Relaxed structures from a DFT study of a Si dangling bond (backed by two Si and one Ge, a model of the Pb1 centre) near the interface of SiO2 on Si0.75Ge0.25(001) strained to Si

They can include metastable forms and reference structures, such as a clean host or a free molecule. Learned potentials proposed many of the starting structures, and made any amorphous part.

A reaction's end (Ge20H7O69Si113, net moment 1 μB), relaxed in r2SCAN:
209
Lattice="10.8886 0 0 0 10.8886 0 0.5327 0.1803 30.2467" pbc="T T T"
O 2.813 8.208 0.146
O 8.325 2.718 0.245
Si 4.412 4.114 0.644
Si 1.656 7.111 0.588
Si 3.935 9.33 0.62
Si 1.283 1.297 0.712
Si 9.145 9.112 0.743
Si 7.252 1.572 0.763
Si 9.439 3.791 0.829
Si 7.453 7.389 0.752
Si 2.814 5.423 1.836
Si 5.58 8.215 1.932
Si 2.828 0.052 1.964
Si 8.319 5.535 1.96
Si 0.097 8.212 1.962
Si 5.687 2.772 2.06
Si 8.295 10.858 2.092
Si 0.046 2.625 2.173
Si 4.203 6.787 3.248
Si 4.213 1.412 3.324
Si 1.5 4.086 3.312
Si 1.47 9.566 3.335
Si 7.001 4.163 3.394
Si 9.698 6.816 3.369
Si 6.85 9.562 3.4
Si 9.613 1.29 3.513
Si 2.869 8.183 4.643
Si 2.873 2.772 4.703
Ge 5.531 5.459 4.734
Si 8.294 8.198 4.701
Ge 5.507 0.03 4.783
Si 8.31 2.767 4.773
Ge 0.138 5.423 4.753
Ge 0.124 10.833 4.833
Ge 1.516 1.41 6.144
Si 4.187 4.092 6.146
Ge 1.533 6.848 6.119
Ge 6.94 6.852 6.136
Si 4.15 9.51 6.131
Ge 6.927 1.422 6.166
Si 9.659 4.071 6.171
Si 9.606 9.49 6.18
Si 5.542 2.769 7.538
Si 8.298 5.44 7.511
Si 2.864 5.46 7.53
Si 5.538 8.205 7.519
Si 11 8.166 7.52
Si 2.84 10.885 7.521
Si 8.288 10.899 7.535
Si 11.009 2.739 7.55
Si 4.179 1.393 8.86
Si 9.63 1.383 8.907
Si 1.506 4.086 8.883
Si 6.942 4.095 8.889
Si 4.198 6.843 8.9
Si 9.647 6.803 8.868
Si 1.47 9.528 8.876
Si 6.91 9.548 8.883
Si 8.29 8.174 10.204
Si 2.871 2.752 10.255
Si 8.289 2.757 10.284
Ge 5.564 5.449 10.279
Ge 10.997 5.42 10.264
Si 2.842 8.215 10.264
Ge 5.518 10.923 10.258
Ge 10.987 10.873 10.284
Si 9.586 9.486 11.631
Ge 1.521 1.388 11.668
Ge 6.878 1.427 11.697
Si 4.203 4.08 11.678
Si 9.648 4.076 11.691
Ge 1.502 6.815 11.668
Ge 6.97 6.843 11.679
Si 4.155 9.584 11.67
Si 11.023 2.729 13.041
Si 10.929 8.133 13.004
Si 5.548 8.248 12.975
Si 8.214 10.831 12.975
Si 5.511 2.792 13.148
Si 2.897 5.445 13.054
Si 8.327 5.444 13.079
Si 2.848 10.924 13.123
Si 9.598 1.293 14.244
Si 4.261 6.899 14.347
Si 1.41 9.466 14.318
Si 1.536 4.069 14.398
Si 6.866 9.533 14.413
Si 6.958 4.144 14.471
Si 9.636 6.819 14.48
Si 4.161 1.435 14.562
Si 10.881 10.772 15.607
Si 8.339 2.66 15.674
Si 2.806 8.177 15.673
Ge 11.073 5.438 15.805
Ge 5.763 5.75 15.81
Si 8.251 8.219 15.792
Si 2.992 2.995 15.947
Ge 5.564 10.92 15.886
O 1.007 0.925 16.361
Si 10.001 3.667 16.93
Si 7.279 1.16 17.131
Si 4.211 4.618 17.061
Si 1.818 6.6 17.093
Si 3.958 9.611 17.088
Si 9.394 9.75 17.088
O 2.251 2.696 17.438
Si 0.741 2.079 17.476
Ge 6.933 7.163 17.49
O 3.042 5.642 17.624
O 8.354 10.911 17.636
H 3.025 10.537 17.79
O 5.042 4.018 18.33
O 6.764 1.991 18.438
O 1.112 7.272 18.397
O 9.955 8.961 18.419
Si 5.339 8.556 18.608
O 11.187 1.31 18.824
Si 6.332 3.409 19.085
O 7.614 4.423 19.098
H 1.381 4.494 19.071
O 9.616 6.383 19.138
Si 10.627 7.667 19.14
H 0.67 4.549 19.278
Si 8.037 5.989 19.34
O 5.939 9.843 19.46
O 4.741 7.526 19.748
Si 10.902 1.228 20.405
O 5.849 3.146 20.59
O 11.022 8.095 20.648
O 9.306 1.149 20.737
O 7.764 6.292 20.928
O 0.676 10.731 20.94
O 4.664 0.814 20.993
Si 5.623 10.406 20.954
O 0.648 2.541 21.067
O 3.258 2.985 21.226
Si 4.725 2.369 21.449
Si 4.551 7.663 21.356
Si 10.916 9.398 21.598
O 7.019 10.858 21.61
O 3.039 7.215 21.715
O 1.562 4.916 21.777
O 4.873 9.207 21.758
Si 8.58 0.212 21.856
Si 1.807 3.299 21.887
O 9.335 9.668 21.86
O 5.554 6.705 22.176
Si 7.043 6.12 22.378
Si 2.354 6.052 22.61
O 7.001 4.568 22.858
O 5.223 2.55 22.983
O 0.782 9.133 22.991
O 8.762 0.916 23.29
O 1.678 2.729 23.388
O 3.535 5.252 23.373
O 7.757 6.977 23.558
O 1.408 6.708 23.737
Si 6.229 3.509 23.822
H 2.115 3.183 24.117
Si 0.689 8.075 24.204
O 10.052 7.732 24.524
O 7.241 2.564 24.649
Si 8.107 1.201 24.73
O 5.383 4.354 24.917
Si 3.965 5.116 24.914
Si 8.594 7.222 24.923
O 7.182 10.814 25.159
O 1.378 8.694 25.508
O 2.785 4.206 25.566
O 4.078 6.57 25.591
O 8.701 5.815 25.737
O 9.335 1.436 25.755
O 7.952 8.371 25.88
O 5.437 8.843 25.968
H 2.874 10.634 26.14
Si 6.887 9.563 26.155
O 0.765 2.709 26.397
Si 4.55 7.674 26.678
Si 2.164 9.472 26.684
Si 10.162 2.248 26.874
Si 2.044 3.579 26.86
O 9.352 3.619 27.208
Si 8.965 5.198 27.212
O 3.245 8.406 27.3
O 3.117 2.625 27.597
O 5.278 4.179 27.664
O 6.94 10.189 27.657
O 1.638 4.805 27.821
O 5.41 6.861 27.796
O 1.103 9.984 27.797
O 10.184 6.043 27.899
O 5.387 1.467 27.962
O 10.354 1.213 28.112
O 7.606 5.37 28.064
Si 4.575 2.833 28.258
Si 6.025 5.463 28.346
Si 6.16 0.248 28.715
Si 0.575 5.555 28.776
Si 11.024 10.79 28.809
O 9.914 9.766 29.411
O 1.367 6.763 29.502
O 5.097 10.216 29.524
H 7.706 7.338 29.563
O 7.222 0.947 29.705
O 4.433 3.119 29.848
O 10.904 4.482 29.838
H 2.338 2.423 29.969
O 5.778 5.371 29.952
O 0.952 0.362 30.121

A reaction's end (Ge20H7O69Si113, net moment 1 μB), relaxed in r2SCAN:
209
Lattice="10.8886 0 0 0 10.8886 0 0.5327 0.1803 30.2467" pbc="T T T"
O 2.817 8.202 0.147
O 8.329 2.715 0.242
Si 4.404 4.121 0.632
Si 1.658 7.107 0.589
Si 3.938 9.325 0.623
Si 1.283 1.286 0.705
Si 9.145 9.11 0.74
Si 7.251 1.571 0.755
Si 9.444 3.785 0.83
Si 7.455 7.384 0.753
Si 2.813 5.421 1.841
Si 5.583 8.209 1.935
Si 2.828 0.046 1.964
Si 5.684 2.776 2.047
Si 8.323 5.53 1.96
Si 0.097 8.209 1.96
Si 8.292 10.856 2.088
Si 0.049 2.615 2.172
Si 4.217 1.41 3.318
Si 1.503 4.077 3.313
Si 4.206 6.782 3.252
Si 1.472 9.56 3.336
Si 7.002 4.157 3.39
Si 9.702 6.812 3.369
Si 6.853 9.557 3.401
Si 9.614 1.283 3.512
Si 2.872 8.178 4.647
Si 2.878 2.766 4.704
Ge 5.535 5.453 4.737
Si 8.299 8.193 4.703
Ge 5.51 0.028 4.782
Si 8.313 2.762 4.773
Ge 0.141 5.417 4.754
Ge 0.126 10.826 4.834
Ge 1.521 1.401 6.144
Si 4.193 4.084 6.15
Ge 1.538 6.84 6.123
Ge 6.946 6.846 6.138
Si 4.156 9.506 6.133
Ge 6.932 1.416 6.169
Si 9.664 4.065 6.173
Si 9.611 9.483 6.184
Si 5.549 2.762 7.543
Si 8.304 5.435 7.515
Si 2.87 5.452 7.534
Si 5.545 8.199 7.521
Si 11.005 8.159 7.525
Si 2.845 10.879 7.525
Si 8.294 10.891 7.539
Si 11.017 2.731 7.551
Si 4.186 1.386 8.866
Si 9.639 1.375 8.911
Si 1.515 4.075 8.888
Si 6.95 4.089 8.894
Si 4.206 6.836 8.904
Si 9.653 6.796 8.876
Si 1.478 9.52 8.882
Si 6.917 9.54 8.888
Si 8.296 8.167 10.214
Si 2.883 2.744 10.265
Si 8.3 2.751 10.287
Ge 5.573 5.444 10.286
Ge 11.004 5.408 10.267
Si 2.85 8.205 10.27
Ge 5.525 10.915 10.265
Ge 10.995 10.865 10.291
Si 9.595 9.477 11.641
Ge 1.534 1.376 11.675
Ge 6.891 1.421 11.699
Si 4.219 4.073 11.69
Si 9.656 4.068 11.7
Ge 1.513 6.797 11.669
Ge 6.977 6.837 11.693
Si 4.165 9.572 11.678
Si 11.039 2.723 13.045
Si 10.936 8.108 13.004
Si 5.556 8.241 12.994
Si 8.223 10.828 12.983
Si 2.911 5.437 13.065
Si 8.335 5.436 13.093
Si 2.858 10.909 13.131
Si 5.536 2.787 13.158
Si 9.606 1.292 14.248
Si 1.418 9.436 14.312
Si 1.554 4.062 14.406
Si 4.268 6.891 14.369
Si 6.879 9.532 14.426
Si 6.976 4.14 14.501
Si 9.646 6.805 14.496
Si 4.183 1.424 14.558
Si 10.896 10.756 15.584
Si 8.374 2.656 15.698
Si 2.804 8.164 15.698
Ge 11.09 5.416 15.815
Ge 5.769 5.745 15.841
Si 8.27 8.224 15.802
Si 3.024 2.978 15.944
Ge 5.578 10.922 15.903
O 1.071 0.894 16.296
Si 10.075 3.622 16.98
Si 7.298 1.167 17.149
Si 4.207 4.607 17.082
Si 1.814 6.58 17.12
Si 3.955 9.618 17.092
Si 9.417 9.761 17.094
Si 0.809 2.01 17.442
O 2.316 2.629 17.444
Ge 6.936 7.187 17.498
O 3.027 5.611 17.649
O 8.368 10.91 17.649
H 3.024 10.544 17.796
H 9.645 3.989 18.341
O 5.016 3.985 18.351
O 1.105 7.224 18.437
O 9.994 8.975 18.417
O 6.803 2.018 18.452
Si 5.338 8.574 18.61
O 11.202 1.214 18.763
Si 6.321 3.417 19.108
O 7.548 4.485 19.145
O 9.592 6.426 19.186
Si 10.632 7.681 19.168
Si 8.01 6.038 19.377
O 5.935 9.867 19.454
O 4.756 7.544 19.758
Si 10.919 1.248 20.35
O 5.851 3.127 20.611
O 9.329 1.193 20.714
O 11.04 8.147 20.662
O 0.67 2.619 20.888
O 4.644 0.809 21.009
O 7.746 6.343 20.965
Si 5.635 10.427 20.951
O 0.698 10.789 20.972
O 3.259 2.997 21.223
Si 4.561 7.685 21.366
Si 4.713 2.365 21.461
O 1.584 4.983 21.629
Si 10.929 9.451 21.613
O 7.034 10.913 21.573
O 3.036 7.284 21.719
Si 8.591 0.27 21.837
Si 1.783 3.364 21.782
O 4.927 9.216 21.774
O 9.347 9.726 21.86
O 5.52 6.69 22.194
Si 7.016 6.127 22.403
Si 2.328 6.089 22.548
O 6.987 4.568 22.861
O 5.202 2.548 22.997
O 0.779 9.176 23.014
O 8.741 0.984 23.272
O 1.536 2.827 23.284
O 3.473 5.262 23.34
O 7.705 6.982 23.595
H 9.963 4.091 23.687
O 1.339 6.705 23.661
Si 6.203 3.518 23.828
H 1.978 3.245 24.031
Si 0.662 8.073 24.185
O 10.017 7.753 24.493
Si 8.088 1.222 24.723
O 7.205 2.578 24.675
O 5.342 4.384 24.893
Si 3.918 5.135 24.878
Si 8.576 7.232 24.935
O 7.182 10.815 25.135
O 2.747 4.217 25.535
O 1.361 8.625 25.514
O 4.035 6.59 25.558
O 8.707 5.828 25.749
O 9.316 1.446 25.751
O 7.951 8.382 25.9
O 5.432 8.845 25.94
Si 6.877 9.573 26.142
H 2.822 10.614 26.078
O 0.753 2.706 26.38
Si 4.538 7.679 26.648
Si 2.141 9.454 26.661
Si 2.029 3.584 26.838
Si 10.152 2.251 26.868
O 9.351 3.624 27.213
Si 8.961 5.203 27.222
O 3.247 8.422 27.289
O 3.108 2.636 27.572
O 5.278 4.174 27.649
O 6.921 10.204 27.64
O 1.623 4.806 27.804
O 5.401 6.854 27.756
O 1.087 9.977 27.776
O 10.174 6.047 27.92
O 5.365 1.466 27.965
O 10.349 1.21 28.102
O 7.597 5.372 28.064
Si 4.561 2.839 28.246
Si 6.013 5.464 28.328
Si 6.15 0.252 28.712
Si 0.575 5.552 28.779
Si 11.019 10.786 28.797
O 9.91 9.765 29.407
O 1.376 6.755 29.501
O 5.101 10.213 29.529
H 7.704 7.333 29.564
O 7.22 0.954 29.693
O 4.415 3.132 29.835
O 10.916 4.474 29.843
O 5.754 5.385 29.934
H 2.34 2.416 29.967
O 0.958 0.355 30.103

A reaction's end (Ge20H7O69Si113, net moment 1 μB), relaxed in r2SCAN:
209
Lattice="10.8886 0 0 0 10.8886 0 0.5327 0.1803 30.2467" pbc="T T T"
O 8.325 2.712 0.246
O 2.815 8.2 0.152
Si 4.402 4.113 0.637
Si 1.657 7.104 0.593
Si 3.936 9.322 0.626
Si 1.283 1.282 0.707
Si 9.143 9.106 0.745
Si 7.249 1.567 0.759
Si 9.441 3.783 0.832
Si 7.453 7.381 0.757
Si 2.812 5.417 1.843
Si 5.581 8.207 1.939
Si 2.828 0.044 1.968
Si 8.32 5.527 1.964
Si 0.096 8.205 1.964
Si 5.682 2.769 2.052
Si 8.291 10.853 2.092
Si 0.047 2.612 2.172
Si 4.214 1.407 3.324
Si 1.5 4.075 3.315
Si 4.203 6.779 3.255
Si 1.47 9.558 3.34
Si 6.998 4.154 3.394
Si 9.699 6.809 3.373
Si 6.851 9.555 3.405
Si 9.613 1.282 3.515
Si 2.87 8.177 4.65
Si 2.874 2.765 4.708
Ge 5.533 5.451 4.74
Si 8.296 8.191 4.707
Si 8.31 2.76 4.776
Ge 0.139 5.415 4.757
Ge 0.123 10.826 4.837
Ge 5.508 10.914 4.787
Ge 1.517 1.402 6.148
Ge 1.535 6.84 6.126
Ge 6.943 6.844 6.142
Si 4.153 9.505 6.137
Ge 6.929 1.415 6.172
Si 4.189 4.084 6.153
Si 9.66 4.064 6.176
Si 9.609 9.483 6.187
Si 5.546 2.762 7.546
Si 8.301 5.434 7.518
Si 2.868 5.453 7.538
Si 5.542 8.199 7.525
Si 11.003 8.159 7.528
Si 2.842 10.879 7.528
Si 8.291 10.892 7.543
Si 11.012 2.732 7.556
Si 4.182 1.387 8.868
Si 9.634 1.377 8.916
Si 1.511 4.078 8.892
Si 6.947 4.088 8.898
Si 4.203 6.837 8.909
Si 9.65 6.796 8.877
Si 1.475 9.521 8.886
Si 6.914 9.541 8.891
Si 8.295 8.167 10.216
Si 2.877 2.745 10.267
Si 8.294 2.751 10.294
Ge 5.569 5.443 10.29
Ge 11.002 5.413 10.273
Si 2.848 8.207 10.274
Ge 5.521 10.916 10.266
Ge 10.993 10.868 10.294
Si 9.593 9.481 11.641
Ge 1.529 1.38 11.682
Ge 6.88 1.422 11.704
Si 4.209 4.074 11.692
Si 9.655 4.069 11.703
Ge 1.509 6.805 11.678
Ge 6.976 6.836 11.692
Si 4.162 9.576 11.682
Si 10.938 8.126 13.012
Si 5.554 8.24 12.99
Si 8.216 10.827 12.981
Si 11.033 2.725 13.054
Si 2.902 5.438 13.07
Si 8.335 5.437 13.094
Si 2.858 10.916 13.137
Si 5.521 2.787 13.163
Si 9.6 1.289 14.248
Si 1.422 9.451 14.329
Si 1.547 4.059 14.421
Si 4.267 6.891 14.365
Si 6.877 9.527 14.423
Si 6.969 4.137 14.491
Si 9.647 6.814 14.491
Si 4.169 1.431 14.577
Si 10.893 10.772 15.6
Si 8.363 2.661 15.696
Si 2.813 8.166 15.699
Ge 11.086 5.438 15.824
Ge 5.768 5.741 15.83
Si 8.269 8.218 15.801
Ge 5.58 10.919 15.895
Si 3.001 2.983 15.976
O 1.02 0.954 16.315
Si 10.019 3.675 16.966
Si 7.299 1.154 17.142
Si 4.221 4.606 17.091
Si 1.832 6.585 17.127
Si 3.973 9.611 17.095
Si 9.42 9.751 17.096
Si 0.747 2.064 17.472
O 2.256 2.684 17.469
Ge 6.952 7.159 17.499
O 8.37 10.901 17.647
O 3.046 5.619 17.657
H 3.041 10.538 17.8
O 6.789 1.985 18.45
O 5.066 4.01 18.352
O 1.129 7.235 18.443
O 9.989 8.955 18.417
Si 5.362 8.563 18.608
O 11.166 1.224 18.773
Si 6.362 3.404 19.098
O 7.641 4.421 19.104
O 9.628 6.394 19.181
Si 10.646 7.67 19.168
Si 8.05 5.989 19.36
O 5.966 9.854 19.451
O 4.765 7.542 19.756
Si 10.92 1.252 20.365
O 5.893 3.139 20.607
O 9.334 1.206 20.745
O 11.04 8.137 20.665
O 0.698 2.612 20.893
O 7.753 6.286 20.944
Si 5.65 10.43 20.939
O 4.667 0.821 20.972
O 0.697 10.783 20.968
O 3.292 3.013 21.191
Si 4.741 2.372 21.439
Si 4.574 7.692 21.363
O 1.609 4.979 21.635
Si 10.929 9.445 21.611
O 7.038 10.916 21.582
O 3.052 7.285 21.721
Si 1.819 3.359 21.776
O 4.926 9.229 21.763
Si 8.596 0.266 21.852
O 9.347 9.72 21.856
O 5.545 6.708 22.188
Si 7.031 6.116 22.393
Si 2.348 6.09 22.551
O 6.972 4.565 22.873
H 10.155 4.877 22.944
O 5.209 2.537 22.983
O 0.776 9.172 23.014
H 9.618 4.409 23.155
O 8.75 0.962 23.293
O 1.6 2.806 23.275
O 3.496 5.269 23.346
O 7.737 6.973 23.574
O 1.353 6.705 23.658
Si 6.197 3.506 23.831
H 2.02 3.239 24.026
Si 0.673 8.071 24.188
O 10.034 7.743 24.513
Si 8.086 1.212 24.736
O 7.209 2.57 24.672
O 5.332 4.354 24.907
Si 3.921 5.126 24.888
Si 8.585 7.222 24.93
O 7.173 10.81 25.146
O 2.736 4.217 25.533
O 1.382 8.631 25.508
O 4.044 6.576 25.575
O 8.702 5.82 25.749
O 9.309 1.439 25.768
O 7.947 8.373 25.887
O 5.429 8.836 25.952
Si 6.876 9.562 26.147
H 2.838 10.614 26.104
O 0.751 2.699 26.386
Si 4.539 7.67 26.663
Si 2.149 9.451 26.67
Si 2.027 3.579 26.839
Si 10.151 2.246 26.879
O 9.352 3.622 27.22
Si 8.963 5.2 27.223
O 3.246 8.411 27.301
O 3.115 2.634 27.567
O 6.923 10.191 27.647
O 5.285 4.17 27.656
O 1.624 4.798 27.811
O 5.403 6.851 27.773
O 1.083 9.969 27.777
O 10.179 6.046 27.915
O 5.369 1.461 27.967
O 10.352 1.208 28.114
O 7.602 5.372 28.071
Si 4.565 2.834 28.248
Si 6.019 5.46 28.338
Si 6.152 0.245 28.715
Si 0.575 5.549 28.78
Si 11.02 10.779 28.802
O 9.909 9.76 29.412
O 1.376 6.752 29.504
O 5.099 10.209 29.532
H 7.702 7.332 29.568
O 7.22 0.947 29.697
O 4.413 3.127 29.836
O 10.909 4.474 29.844
O 5.761 5.375 29.943
H 2.335 2.409 29.964
O 0.963 0.343 30.109

A reaction's end (Ge20H7O69Si113, net moment 1 μB), relaxed in r2SCAN:
209
Lattice="10.8886 0 0 0 10.8886 0 0.5327 0.1803 30.2467" pbc="T T T"
O 2.813 8.206 0.144
O 8.329 2.718 0.241
Si 4.399 4.125 0.635
Si 1.653 7.112 0.586
Si 3.937 9.327 0.619
Si 1.284 1.292 0.705
Si 9.144 9.114 0.739
Si 7.25 1.576 0.755
Si 9.443 3.79 0.827
Si 7.453 7.389 0.751
Si 2.807 5.425 1.84
Si 5.58 8.213 1.934
Si 2.83 0.051 1.96
Si 5.684 2.781 2.047
Si 8.322 5.536 1.958
Si 0.096 8.214 1.96
Si 8.29 10.86 2.087
Si 0.047 2.62 2.171
Si 4.201 6.787 3.25
Si 4.215 1.416 3.318
Si 1.498 4.083 3.314
Si 1.471 9.568 3.334
Si 7 4.164 3.389
Si 9.699 6.817 3.369
Si 6.85 9.562 3.4
Si 9.611 1.29 3.51
Si 2.869 8.185 4.644
Si 2.875 2.771 4.704
Ge 5.532 5.459 4.735
Si 8.295 8.199 4.704
Ge 5.507 0.034 4.782
Si 8.309 2.768 4.77
Ge 0.136 5.422 4.756
Ge 0.123 10.834 4.832
Ge 1.516 1.408 6.144
Si 4.189 4.092 6.149
Ge 1.534 6.849 6.121
Ge 6.94 6.853 6.139
Si 4.151 9.513 6.133
Ge 6.929 1.424 6.167
Si 9.656 4.07 6.174
Si 9.609 9.491 6.183
Si 5.546 2.771 7.542
Si 8.297 5.442 7.516
Si 2.865 5.462 7.532
Si 5.539 8.207 7.522
Si 11.002 8.167 7.525
Si 2.838 10.883 7.526
Si 8.291 10.902 7.537
Si 11.011 2.738 7.551
Si 4.178 1.396 8.858
Si 9.638 1.38 8.913
Si 1.504 4.09 8.885
Si 6.943 4.098 8.899
Si 4.198 6.845 8.906
Si 9.648 6.804 8.873
Si 1.474 9.522 8.889
Si 6.913 9.552 8.884
Si 8.293 8.177 10.207
Si 2.871 2.755 10.252
Si 8.304 2.763 10.286
Ge 11 5.426 10.273
Ge 5.56 5.453 10.289
Si 2.843 8.206 10.283
Ge 5.515 10.925 10.255
Ge 10.99 10.866 10.299
Si 9.592 9.471 11.649
Ge 1.53 1.391 11.668
Ge 6.886 1.432 11.679
Si 4.189 4.087 11.684
Si 9.657 4.083 11.706
Ge 1.502 6.806 11.699
Ge 6.971 6.853 11.683
Si 4.163 9.582 11.677
Si 11.043 2.733 13.047
Si 10.931 8.121 13.046
Si 5.555 8.253 12.993
Si 8.201 10.828 12.962
Si 5.53 2.803 13.121
Si 2.885 5.426 13.097
Si 8.329 5.461 13.086
Si 2.857 10.926 13.122
Si 9.589 1.301 14.209
Si 1.413 9.483 14.335
Si 4.258 6.906 14.36
Si 6.882 9.541 14.431
Si 4.214 1.432 14.526
Si 1.546 4.027 14.463
Si 6.948 4.171 14.465
Si 9.624 6.801 14.533
Si 8.302 2.642 15.584
Si 10.869 10.813 15.591
Si 2.823 8.208 15.687
Ge 11.08 5.407 15.839
Ge 5.755 5.764 15.834
Si 8.269 8.25 15.831
Ge 5.597 10.949 15.896
Si 3.082 2.939 15.959
O 0.948 1.065 16.252
Si 7.306 1.225 17.135
Si 4.194 4.632 17.082
Si 1.808 6.633 17.074
Si 3.958 9.663 17.082
Si 9.414 9.809 17.116
O 2.517 2.443 17.476
Ge 6.906 7.209 17.498
Si 0.944 2.007 17.564
O 2.994 5.629 17.618
Si 10.595 3.948 17.652
O 8.374 10.976 17.651
H 3.003 10.584 17.759
H 9.205 3.662 18.034
O 6.791 2.085 18.42
O 5 4.06 18.378
O 1.081 7.286 18.383
O 9.979 9.04 18.455
Si 5.307 8.589 18.608
O 0.458 1.077 18.806
H 0.378 4.569 18.828
Si 6.302 3.462 19.114
O 7.528 4.531 19.181
O 9.561 6.483 19.157
Si 10.626 7.721 19.157
Si 7.987 6.087 19.388
O 5.938 9.856 19.463
O 4.702 7.559 19.746
Si 10.98 1.166 20.379
O 5.843 3.126 20.61
O 9.377 1.101 20.691
O 11.055 8.126 20.664
O 0.68 2.563 20.91
O 4.68 0.792 21.037
O 7.763 6.39 20.983
Si 5.654 10.4 20.968
O 0.754 10.74 21.062
O 3.263 2.954 21.246
Si 4.537 7.672 21.36
Si 4.729 2.349 21.475
O 1.593 4.943 21.637
O 7.069 10.853 21.578
O 3.02 7.261 21.737
Si 10.961 9.396 21.662
Si 8.625 0.221 21.842
Si 1.787 3.324 21.802
O 4.927 9.193 21.783
O 9.383 9.682 21.921
O 5.504 6.659 22.157
Si 7.008 6.134 22.402
Si 2.337 6.045 22.56
O 7.005 4.571 22.851
O 5.229 2.544 23.005
O 0.813 9.092 23.055
O 8.758 0.985 23.253
O 1.533 2.807 23.308
O 3.499 5.228 23.337
O 7.65 6.991 23.619
O 1.353 6.627 23.698
Si 6.231 3.52 23.826
H 1.988 3.222 24.048
Si 0.659 7.987 24.219
O 10.005 7.67 24.468
Si 8.115 1.22 24.709
O 7.241 2.582 24.667
O 5.373 4.383 24.897
Si 3.945 5.125 24.878
Si 8.554 7.212 24.943
O 7.207 10.816 25.128
O 2.775 4.215 25.547
O 4.059 6.59 25.54
O 1.314 8.525 25.577
O 9.346 1.439 25.734
O 8.665 5.807 25.758
O 7.978 8.388 25.907
O 5.456 8.844 25.931
H 2.772 10.554 26.003
Si 6.898 9.577 26.138
O 0.763 2.717 26.379
Si 4.561 7.676 26.635
Si 2.129 9.41 26.658
Si 2.041 3.589 26.843
Si 10.166 2.245 26.862
O 9.351 3.609 27.211
Si 8.955 5.185 27.226
O 3.271 8.416 27.28
O 3.109 2.632 27.583
O 6.93 10.21 27.636
O 5.278 4.173 27.652
O 5.425 6.85 27.741
O 1.635 4.812 27.808
O 1.11 9.966 27.788
O 10.177 6.037 27.901
O 5.369 1.466 27.964
O 10.366 1.201 28.092
O 7.605 5.348 28.093
Si 4.564 2.837 28.252
Si 6.018 5.46 28.332
Si 6.155 0.253 28.71
Si 0.575 5.555 28.772
Si 11.031 10.78 28.797
O 9.917 9.764 29.405
O 1.367 6.764 29.498
O 5.107 10.209 29.524
H 7.701 7.339 29.562
O 7.221 0.956 29.693
O 4.421 3.13 29.84
O 10.912 4.479 29.837
O 5.741 5.394 29.935
H 2.336 2.423 29.965
O 0.961 0.356 30.106
